Relaxed crystal structures

NaTl3VCl6 (R-3m), relaxed in r2SCAN+U:
{"group": "R-3m", "cell": {"a": 12.976, "c": 6.831}, "sites": [["Na", "3a", 0, 0, 0], ["Tl", "9e", 0.5, 0, 0], ["V", "3b", 0, 0, 0.5], ["Cl", "18h", 0.0901, 0.9099, 0.7203]]}

VReBr3Cl3 (P3), relaxed in r2SCAN+U:
{"group": "P3", "cell": {"a": 6.341, "c": 6.324}, "sites": [["Re", "1a", 0, 0, 0], ["V", "1b", "1/3", "2/3", 0.0056], ["Cl", "3d", 0.2945, 0.3181, 0.2187], ["Br", "3d", -0.0008, 0.3212, 0.7678]]}

NaVWCl6 (P312), relaxed in r2SCAN+U:
{"group": "P312", "cell": {"a": 6.344, "c": 6.187}, "sites": [["W", "1a", 0, 0, 0], ["V", "1c", "1/3", "2/3", 0], ["Na", "1f", "2/3", "1/3", 0.5], ["Cl", "6l", 0.3109, 0.3305, 0.2277]]}

VReCl6 (P312), relaxed in HSE06:
{"group": "P312", "cell": {"a": 6.169, "c": 6.769}, "sites": [["Re", "1a", 0, 0, 0], ["V", "1c", "1/3", "2/3", 0], ["Cl", "6l", 0.3058, 0.3184, 0.2026]]}

VReCl6 (R3), relaxed in r2SCAN+U:
{"group": "R3", "cell": {"a": 6.113, "c": 18.201}, "sites": [["Re", "3a", 0, 0, 0], ["V", "3a", 0, 0, 0.3331], ["Cl", "9b", 0.3109, 0.32, 0.076], ["Cl", "9b", 0.0075, 0.3192, 0.9241]]}
